Relaxed structures: bilayer MoCu2Se4

The layers stand free in vacuum.

One layer alone (2 Cu, 1 Mo and 4 Se atoms), relaxed in r2SCAN+rVV10:
7
Lattice="5.5001 0 0 0 5.5001 0 0 0 22.68" pbc="T T F"
Se 4.093 1.407 12.629
Se 1.407 4.093 12.629
Cu 2.75 0 14.031
Cu 0 2.75 14.031
Mo 2.75 2.75 14.032
Se 1.407 1.407 15.434
Se 4.093 4.093 15.434
